Relaxed structures: amorphous Si91Ca9 oxynitride with 29% N

A learned potential made each cell by melting and quenching, and DFT then relaxed it at 0 K.

A cell of the glass, with its volume free (Ca3N18O44Si34), relaxed in r2SCAN+rVV10:
99
Lattice="10.8499 0 0 0 10.8499 0 0 0 10.8499" pbc="T T T"
Si 1.567 6.548 0.013
O 8.529 1.422 0.128
O 9.21 6.151 0.081
O 7.635 3.938 0.217
Si 9.616 0.36 0.602
N 2.83 0.757 0.555
N 3.054 5.871 0.578
Si 1.443 1.79 0.681
Si 6.411 4.463 1.125
N 0.508 7.173 1.204
N 0.127 1.043 1.38
O 1.972 3.128 1.41
N 4.301 9.478 1.488
O 6.798 5.981 1.603
Si 9.986 6.135 1.592
O 9.414 10.117 1.827
Si 2.953 10.361 1.845
N 10.387 4.588 1.91
O 6.844 8.543 2.068
Ca 4.071 2.4 2.163
N 6.104 3.379 2.341
Si 3.332 5.914 2.414
N 1.386 9.631 2.369
Si 0.945 3.991 2.461
O 8.938 6.981 2.543
Si 1.294 7.904 2.535
Si 5.589 9.471 2.464
Si 0.002 10.635 2.549
Si 7.329 7.094 2.631
O 2.832 7.457 2.672
O 2.062 5.031 2.993
O 3.261 0.48 3.217
N 4.667 5.517 3.282
O 0.731 2.748 3.491
Si 5.585 4.203 3.712
O 0.431 7.269 3.775
N 5.737 10.297 3.905
O 10.445 0.431 3.976
O 8.949 2.785 4.166
O 6.849 7.191 4.23
Si 10.398 2.028 4.295
O 4.653 2.999 4.459
Si 4.184 10.675 4.454
N 6.819 4.565 4.979
O 3.562 9.271 4.975
Si 0.828 6.422 5.118
O 0.879 4.812 5.318
Si 8.181 3.529 5.419
O 2.342 6.916 5.408
Si 6.554 6.185 5.521
O 4.043 0.851 5.708
Ca 7.114 9.443 5.714
O 0.015 2.249 5.827
O 1.085 9.203 5.783
Si 4.311 2.437 5.932
Si 2.534 8.452 5.873
O 9.179 9.418 6.235
O 7.803 2.21 6.334
Si 0.161 3.778 6.336
N 10.509 6.981 6.257
N 9.362 4.408 6.362
O 5.213 6.64 6.391
O 7.759 6.625 6.547
Si 10.545 8.699 6.54
O 3.099 3.274 6.571
Si 9.243 6.03 6.871
O 5.428 2.589 7.087
Si 6.78 1.838 7.518
N 3.07 8.238 7.498
O 6.572 0.213 7.574
Si 4.633 7.464 7.721
O 5.683 8.737 7.763
N 0.939 3.546 7.855
Si 2.649 3.32 8.134
N 0.16 8.94 8.198
O 10.441 1.099 8.311
O 9.322 6.141 8.511
Si 1.895 8.739 8.65
Si 6.021 10.018 8.776
O 3.195 1.94 8.855
Si 10.847 2.597 8.88
Si 0.203 10.539 8.878
O 7.195 2.35 8.977
O 3.259 4.52 9.013
O 4.674 6.618 9.111
N 1.913 10.414 9.091
O 4.641 10.652 9.395
N 9.593 3.559 9.498
Si 3.207 0.522 9.671
Si 9.925 5.242 9.76
Ca 8.879 8.258 9.849
O 7.166 9.581 9.76
O 0.67 5.527 9.928
O 2.039 7.777 9.914
O 0.986 2.213 10.075
Si 4.072 5.423 10.11
Si 8.207 2.795 10.155
O 10.082 10.27 10.193
O 5.241 4.567 10.811

A cell of the glass, with its volume free (Ca4N18O45Si34), relaxed in r2SCAN+rVV10:
101
Lattice="11.111 0 0 0 11.111 0 0 0 11.111" pbc="T T T"
O 3.405 6.627 0.001
N 7.02 2.526 0.314
Ca 6.929 6.834 0.265
Ca 4.803 9.956 0.385
Si 9.358 4.876 0.527
O 2.154 0.457 0.745
O 4.616 1.165 0.857
N 7.922 4.991 1.322
O 9.443 2.128 1.361
O 10.704 4.825 1.443
Si 6.925 3.691 1.62
O 5.355 4.004 1.625
Si 3.739 6.799 1.586
N 5.14 7.725 1.654
Si 3.153 1.34 1.785
N 2.759 2.917 1.988
O 2.364 7.503 2.288
N 6.073 10.14 2.32
Si 4 3.825 2.543
N 3.616 5.477 2.692
Si 9.066 2.279 2.933
Si 5.726 8.626 2.947
N 3.518 0.42 3.145
N 7.408 2.813 3.093
Si 10.726 4.813 3.061
Si 5.051 10.984 3.328
Si 2.349 6.312 3.442
O 9.241 0.76 3.452
O 10.161 3.352 3.559
O 1.066 5.339 3.627
O 9.736 5.987 3.635
O 4.735 3.12 3.927
O 6.73 7.89 4.006
O 4.572 9.322 4.153
Si 6.199 2.44 4.253
O 5.853 0.824 4.41
O 1.854 9.581 4.662
N 3.057 7.142 4.821
Si 9.124 0.07 4.898
O 8.281 9.8 4.873
O 11.012 7.905 4.982
Si 3.238 8.814 4.994
Si 10.012 6.622 5.091
Si 7.587 8.401 5.295
N 10.673 10.755 5.448
Si 0.483 9.293 5.508
Ca 3.453 1.207 5.557
O 4.837 5.133 5.647
O 8.633 7.216 5.697
O 8.527 1.242 5.82
N 6.465 2.944 5.877
O 10.725 5.493 5.986
Si 3.711 6.207 6.066
Si 5.181 3.82 6.545
O 2.347 5.49 6.588
O 6.713 8.604 6.629
O 3.478 9.221 6.556
Si 7.947 2.467 6.729
O 1.539 1.092 6.946
O 3.602 3.245 6.918
Si 0.207 0.054 6.955
N 8.961 3.724 7.105
Si 10.402 4.503 7.238
N 0.721 9.548 7.234
O 4.634 0.607 7.314
O 4.455 7.006 7.276
Si 2.456 4.273 7.635
N 0.816 3.647 7.716
Si 3.889 8.391 7.908
O 10.544 1.067 7.995
O 5.714 4.271 8.009
O 7.463 1.74 8.093
Si 0.791 2.013 8.16
Si 6.792 8.822 8.253
O 10.118 5.657 8.404
O 7.752 10.151 8.477
Ca 7.723 5.335 8.599
N 5.139 9.273 8.706
Si 4.797 11.025 8.701
Si 1.046 8.923 8.79
N 2.49 7.921 8.857
N 3.235 4.97 9.026
Si 7.562 0.516 9.118
O 7.315 7.566 9.084
O 10.852 8.071 9.263
Si 4.846 4.429 9.441
O 1.506 1.723 9.575
Si 10.672 6.526 9.644
O 3.464 11.014 9.679
N 5.996 0.487 9.848
Si 2.55 6.381 9.774
O 1.067 10.206 9.804
O 4.679 2.92 10.01
O 1.008 5.992 10.11
O 8.753 0.906 10.169
O 5.856 5.389 10.188
Si 2.008 0.332 10.27
O 9.315 3.66 10.47
Si 5.577 1.851 10.848
O 9.503 6.287 10.755
Si 8.655 2.248 11.068

A cell of the glass, with its volume free (Ca3N18O44Si34), relaxed in r2SCAN+rVV10:
99
Lattice="11.1749 0 0 0 11.1749 0 0 0 11.1749" pbc="T T T"
O 6.441 10.142 0.199
O 8.841 9.12 0.302
Si 10.423 9.175 0.514
Si 7.294 8.862 0.631
O 4.799 5.623 0.89
Si 9.927 6.315 0.946
O 10.92 7.634 0.852
O 8.961 0.823 0.958
Si 10.56 3.412 1.212
Ca 1.951 6.647 1.218
O 0.939 2.763 1.268
O 5.221 3.03 1.449
N 10.937 5.08 1.558
O 10.77 10.164 1.716
O 8.693 6.503 1.966
O 3.073 4.34 2.096
Si 4.727 4.48 2.063
O 7.153 8.571 2.23
Si 8.763 1.325 2.508
Si 1.972 3.163 2.469
N 9.647 2.808 2.572
O 7.191 1.736 2.853
O 2.782 1.878 3.042
Si 8.194 7.606 3.064
Si 0.207 5.259 3.32
Si 10.264 10.006 3.263
N 5.722 4.603 3.432
N 0.846 6.763 3.468
O 1.118 3.925 3.596
N 9.561 8.45 3.605
N 9.331 0.202 3.708
Si 6.464 2.95 3.693
O 0.529 9.523 3.969
O 3.98 10.89 4.065
Si 3.781 1.336 4.173
Si 9.408 3.471 4.171
O 7.386 6.738 4.17
O 10.094 4.936 4.262
Si 11.16 7.943 4.256
N 7.764 3.768 4.445
N 5.159 2.273 4.599
Si 6.918 5.256 4.615
O 9.89 2.359 5.251
Si 9.663 0.729 5.404
Si 3.75 10.216 5.539
O 3.249 1.469 5.768
N 11.016 11.162 5.922
N 0.004 8.101 5.962
Si 0.677 9.731 6.187
N 2.369 9.789 6.16
Si 4.614 2.357 6.258
O 6.867 5.327 6.284
O 5.175 10.144 6.317
O 8.414 0.62 6.535
O 1.474 3.505 6.537
O 9.283 6.232 6.608
Ca 1.279 1.411 7.11
O 5.551 1.404 7.135
Si 10.622 7.001 7.125
O 4.317 3.601 7.239
Si 8.071 5.505 7.393
O 0.473 5.841 7.572
Si 1.05 4.373 7.749
O 2.96 7.203 7.717
Si 5.448 11.058 7.675
O 0.598 9.817 7.908
Si 8.36 0.345 8.153
O 8.667 4.183 8.218
O 10.267 7.797 8.502
O 9.186 10.168 8.466
O 7.584 6.514 8.567
O 4.134 10.739 8.558
Si 3.613 3.322 8.744
O 0.013 3.49 8.69
O 2.489 4.667 8.743
N 6.77 11.043 8.748
Ca 2.529 9.081 8.792
Si 10.511 9.365 8.794
N 2.802 1.904 8.851
Si 3.056 6.332 8.998
Si 9.657 3.234 9.146
N 9.041 1.591 9.155
O 4.636 6.13 9.422
Si 3.298 0.557 9.728
N 4.664 3.609 10.1
Si 7.704 6.364 10.165
O 2.29 6.915 10.287
O 11.044 9.592 10.293
O 2.274 10.702 10.3
Si 6.219 0.23 10.383
Si 5.23 5.155 10.531
O 6.847 5.05 10.582
N 4.664 0.885 10.717
O 9.239 6.14 10.66
N 6.923 1.761 10.87
Si 8.604 1.807 10.854
N 9.62 3.211 10.939
O 6.921 7.594 10.877
Si 5.345 2.386 11.102

A cell of the glass, with its volume free (Ca3N18O44Si34), relaxed in r2SCAN+rVV10:
99
Lattice="11.0793 0 0 0 11.0793 0 0 0 11.0793" pbc="T T T"
N 8.43 2.994 0.074
Si 2.145 2.799 0.186
Si 0.602 7.585 0.19
Si 2.729 5.623 0.362
O 1.883 10.636 0.672
N 4.364 5.768 0.832
O 3.599 2.352 0.905
N 7.888 5.186 1.023
N 1.599 6.535 0.965
O 8.605 0.533 1.134
Ca 10.791 1.023 1.078
O 10.619 4.661 1.173
Si 7.4 6.806 1.253
O 11.012 8.591 1.306
Si 9.124 3.913 1.411
O 8.571 7.839 1.442
N 1.407 2.763 1.829
Si 1.988 10.419 2.3
Si 2.936 2.124 2.388
Si 9.834 8.194 2.39
Si 0.167 3.768 2.458
Si 4.917 5.837 2.461
N 6.238 6.956 2.581
O 2.36 8.874 2.609
O 6.572 9.722 2.62
N 9.745 2.933 2.669
O 2.969 0.55 2.833
O 5.786 4.534 2.915
Ca 7.702 0.386 3.116
O 10.235 6.751 3.135
O 0.561 10.854 3.064
O 6.022 1.867 3.293
Si 6.065 8.477 3.368
N 3.551 3.238 3.507
N 3.517 6.097 3.462
N 9.409 9.356 3.453
Si 5.294 3.174 3.672
Si 3.058 7.825 3.666
N 0.957 4.739 3.789
N 4.47 8.638 4.02
Si 2.677 4.637 4.12
Si 10.513 10.269 4.204
Si 10.814 5.869 4.345
O 9.589 4.845 4.844
O 9.602 0.434 4.871
O 2.142 7.763 4.969
Ca 6.91 5.759 5.106
O 6.57 8.152 5.06
O 5.54 3.785 5.256
O 0.289 9.589 5.431
O 11.04 6.847 5.636
Si 5.097 8.797 5.569
O 3.013 4.277 5.739
O 7.106 1.012 5.906
Si 0.9 8.164 5.901
Si 8.733 0.94 6.148
O 5.21 10.298 6.07
O 4.432 1.696 6.155
Si 4.272 3.323 6.218
O 9.243 2.477 6.324
Si 9.459 4.044 6.254
Si 5.636 0.667 6.593
O 4.286 7.919 6.675
O 8.151 4.89 6.89
O 5.751 5.816 7.204
O 10.447 4.63 7.429
O 1.407 8.314 7.426
O 8.929 11.005 7.368
O 4.516 3.596 7.807
Si 5.038 7.18 7.876
O 9.305 7.105 8.023
Si 9.199 5.506 8.071
O 5.771 0.59 8.2
O 6.17 8.18 8.38
Si 5.225 4.847 8.484
Si 1.151 9.169 8.793
N 10.576 9.486 8.877
Si 9.2 10.497 8.888
O 2.039 10.49 8.954
N 4.342 6.257 9.154
Si 9.625 8.105 9.292
O 8.707 5.028 9.481
N 8.293 9.156 9.574
O 9.066 0.777 9.741
Si 5.451 0.319 9.785
N 6.118 4.62 9.906
Si 6.714 8.654 9.856
O 3.924 0.563 10.143
O 1.52 8.269 10.088
O 5.75 9.873 10.249
Si 2.317 0.336 10.279
N 1.381 1.703 10.314
O 10.335 7.149 10.382
O 6.514 1.257 10.554
O 2.426 4.28 10.624
Si 7.685 4.4 10.568
Si 5.352 6.078 10.559
N 6.53 7.272 10.881
Si 8.084 1.348 10.959

A cell of the glass, with its volume free (Ca4N18O43Si33), relaxed in r2SCAN+rVV10:
98
Lattice="10.8334 0 0 0 10.8334 0 0 0 10.8334" pbc="T T T"
Si 3.01 1.635 0.503
N 4.137 7.582 0.756
N 9.618 5.702 0.993
O 1.454 6.724 1.124
Si 5.869 7.882 1.133
Si 5.523 0.002 1.163
N 6.467 1.472 1.289
O 10.782 10.683 1.329
N 3.95 0.584 1.52
N 7.715 3.873 1.571
O 9.953 8.198 1.551
Si 10.755 6.784 1.71
O 2.133 2.169 1.812
Si 8.095 5.43 1.869
Si 2.823 7.283 1.89
N 6.769 6.697 1.962
N 5.952 9.396 2.013
Si 6.547 2.931 2.177
O 4.977 3.576 2.176
Si 9.957 9.618 2.309
O 2.237 8.603 2.652
O 8.479 10.166 2.737
Si 2.974 1.057 2.858
O 3.269 6.034 2.86
O 0.146 6.427 3.288
Si 6.997 9.693 3.321
N 8.387 5.836 3.588
Si 7.016 6.824 3.643
N 1.803 0.287 3.681
Ca 0.427 2.244 3.711
Si 4.681 3.215 3.72
O 10.754 9.341 3.691
Si 1.552 9.502 3.84
O 3.67 2.002 3.989
N 6.338 2.671 4.029
O 4.272 7.911 4.097
Si 4.129 6.134 4.25
O 7.274 8.343 4.227
O 6.189 10.802 4.226
Si 9.857 5.938 4.368
O 5.813 6.06 4.441
O 4.125 4.424 4.637
O 10.429 4.433 4.784
Si 6.657 1.307 5.049
O 8.17 0.815 5.379
Si 3.573 8.148 5.533
N 2.013 8.925 5.453
O 3.251 6.478 5.685
O 9.907 6.807 5.712
N 10.397 2.139 5.869
Ca 6.107 4.407 5.977
Si 9.92 3.694 6.212
O 10.426 10.251 6.201
Si 9.524 0.827 6.314
O 5.87 1.79 6.472
Ca 1.149 6.359 6.558
O 4.708 8.463 6.609
N 8.393 4.185 6.747
Si 1.009 9.536 6.776
Ca 8.9 8.469 6.853
N 6.757 6.385 7.242
O 0.219 4.363 7.278
O 1.868 10.607 7.606
Si 5.851 7.829 7.65
N 0.493 8.278 7.743
O 8.849 0.694 7.785
Si 7.96 5.403 7.773
Si 5.178 2.047 7.946
O 4.588 3.611 7.982
N 6.939 9.033 7.993
O 3.903 1.111 8.2
O 1.421 2.23 8.314
Si 2.332 0.917 8.609
Si 0.904 3.712 8.606
O 2.271 4.562 8.775
O 4.877 7.523 8.898
O 6.228 2.178 9.162
Si 9.126 0.389 9.335
Si 3.721 4.079 9.334
O 8.525 5.424 9.277
Si 0.945 7.825 9.29
O 2.444 7.202 9.351
O 10.69 0.398 9.563
O 10.791 6.574 9.607
Si 6.994 9.348 9.625
O 10.716 3.967 9.845
O 8.594 9.778 9.827
Si 3.905 6.945 9.997
O 4.302 5.351 10.085
O 8.427 1.526 10.226
Si 9.891 5.364 10.186
N 2.18 0.58 10.302
N 6.075 10.64 10.346
O 3.587 2.832 10.383
O 0.917 8.983 10.419
Si 6.833 1.368 10.453
O 6.717 8.067 10.597
Si 0.745 10.546 10.721

A cell of the glass, with its volume free (Ca3N18O44Si34), relaxed in r2SCAN+rVV10:
99
Lattice="10.6843 0 0 0 10.6843 0 0 0 10.6843" pbc="T T T"
O 7.651 2.912 0.066
Si 2.009 0.843 0.183
O 10.475 6.451 0.249
Si 6.294 2.036 0.313
O 1.54 8.199 0.552
Si 2.165 3.886 0.667
Si 6.35 6.627 0.767
Si 9.83 0.118 0.934
N 2.644 2.262 0.939
Ca 4.844 9.44 0.964
N 0.897 10.652 1.212
N 5.266 2.828 1.378
Si 8.627 3.021 1.393
N 9.627 4.378 1.444
O 9.514 1.667 1.497
O 6.701 5.25 1.628
N 6.462 7.916 1.838
Si 1.458 9.139 1.838
N 8.853 9.825 1.79
O 1.513 4.425 2.035
Si 3.919 1.95 2.123
O 4.286 0.436 2.168
Si 6.108 3.945 2.39
Si 7.759 8.793 2.439
O 2.968 9.006 2.537
O 7.523 2.958 2.603
Si 0.093 4.534 2.813
O 0.504 8.458 2.969
Ca 8.455 0.857 3.532
O 6.938 9.859 3.542
O 3.568 2.52 3.627
O 8.533 7.817 3.583
O 10.219 3.311 3.739
N 5.276 4.518 3.686
N 0.353 5.725 3.989
Ca 6.443 6.431 4.101
Si 0.8 7.374 4.129
Si 3.341 8.757 4.136
O 4.938 8.423 4.421
O 2.395 7.492 4.505
Si 4.363 3.516 4.67
O 7.876 4.019 4.867
Si 6.229 9.374 4.932
O 9.706 9.976 4.894
Si 9.078 8.446 5.031
O 2.921 10.003 5.041
Si 9.366 3.303 5.141
N 9.227 1.726 5.592
N 10.404 7.501 5.551
N 5.551 2.702 5.707
O 3.321 4.214 5.71
O 5.676 10.655 5.671
Si 0.105 5.786 5.775
N 7.513 8.567 5.788
Si 10.138 0.43 6.073
O 1.071 0.729 6.128
Si 6.781 3.817 6.075
O 6.042 5.276 6.231
N 9.917 4.455 6.335
Si 2.51 0.063 6.419
Si 5.27 1.269 6.554
O 1.495 5.79 6.606
O 3.652 1.166 6.771
Si 2.706 4.819 7.094
O 7.703 3.453 7.377
N 5.634 7.652 7.47
Si 7.171 8.209 7.47
O 9.885 10.329 7.46
Si 5.45 6.036 7.623
O 2.469 9.719 7.692
Si 9.209 3.869 7.797
O 6.237 1.238 7.859
O 2.003 3.556 7.92
O 8.305 7.044 7.86
N 3.868 5.572 8.102
O 10.147 2.636 8.293
N 7.627 9.51 8.574
O 4.949 9.958 8.61
O 6.47 5.311 8.719
Si 0.947 2.827 8.851
Si 3.467 9.483 8.945
Si 9.343 9.743 8.856
Si 6.375 10.664 8.923
Si 7.872 6.031 9.061
N 9.163 4.889 9.177
O 1.737 6.532 9.302
O 10.354 8.491 9.277
O 1.364 1.43 9.485
O 3.557 8.036 9.577
Si 3.458 6.327 9.678
O 9.537 0.173 10.02
Si 0.691 7.488 10.06
O 0.771 3.859 10.247
O 3.071 10.43 10.275
N 6.262 0.511 10.513
O 7.659 6.769 10.465
Si 10.098 4.949 10.591
O 3.112 4.95 10.677
O 4.934 6.519 10.68
